Relaxed crystal structures

LuO(NO3) (Aem2), relaxed in r2SCAN+D3:
{"group": "Aem2", "cell": {"a": 9.708, "b": 5.32, "c": 5.465}, "sites": [["Lu", "4c", 0.1138, 0.25, 0], ["N", "4c", 0.338, 0.25, 0.3617], ["O", "4a", 0, 0, 0.2408], ["O", "4c", 0.4425, 0.25, 0.4745], ["O", "8d", 0.2758, 0.0477, 0.2927]]}

LuPO4 (I41/amd), relaxed in r2SCAN+D3:
{"group": "I4_1/amd", "origin": 2, "cell": {"a": 6.774, "c": 5.945}, "sites": [["Lu", "4a", 0, 0.75, 0.125], ["P", "4b", 0, 0.25, 0.375], ["O", "16h", 0, 0.0729, 0.2129]]}

LiLuO2 (I41/amd), relaxed in r2SCAN+D3:
{"group": "I4_1/amd", "origin": 2, "cell": {"a": 4.352, "c": 9.825}, "sites": [["Lu", "4a", 0, 0.75, 0.125], ["Li", "4b", 0, 0.25, 0.375], ["O", "8e", 0, 0.25, 0.1027]]}

Lu2(CN2)3 (R32), relaxed in r2SCAN+D3:
{"group": "R32", "cell": {"a": 6.186, "c": 14.942}, "sites": [["Lu", "6c", 0, 0, 0.3273], ["C", "9e", 0.2879, 0, 0.5], ["N", "18f", 0.4211, -0.0054, 0.0913]]}

Lu2(CN2)3 (P6/mmm), relaxed in r2SCAN+D3:
{"group": "P6/mmm", "cell": {"a": 6.374, "c": 5.189}, "sites": [["Lu", "2c", "1/3", "2/3", 0], ["C", "3g", 0.5, 0, 0.5], ["N", "6i", 0.5, 0, 0.2648]]}

Lu2N2(CN2)3 (P6/mmm), relaxed in r2SCAN+D3:
{"group": "P6/mmm", "cell": {"a": 6.394, "c": 5.184}, "sites": [["Lu", "2c", "1/3", "2/3", 0], ["C", "3g", 0.5, 0, 0.5], ["N", "6i", 0.5, 0, 0.2647], ["N", "2e", 0, 0, 0.3943]]}

LuAlO3 (Pnma), relaxed in r2SCAN+D3:
{"group": "Pbnm", "cell": {"a": 5.079, "b": 5.313, "c": 7.284}, "sites": [["Lu", "4c", 0.9842, 0.0631, 0.25], ["Al", "4b", 0.5, 0, 0], ["O", "4c", 0.0965, 0.4716, 0.25], ["O", "8d", 0.699, 0.2992, 0.05]]}

LuAlO3 (R-3c), relaxed in r2SCAN+D3:
{"group": "R-3c", "cell": {"a": 5.21, "c": 12.473}, "sites": [["Lu", "6a", 0, 0, 0.25], ["Al", "6b", 0, 0, 0], ["O", "18e", 0.5827, 0, 0.25]]}

Lu2Si3O9 (P-62m), relaxed in r2SCAN+D3:
{"group": "P-62m", "cell": {"a": 6.248, "c": 5.294}, "sites": [["Lu", "2c", "1/3", "2/3", 0], ["Si", "3g", 0.2754, 0, 0.5], ["O", "6i", 0.4117, 0, 0.239], ["O", "3g", 0.7636, 0, 0.5]]}
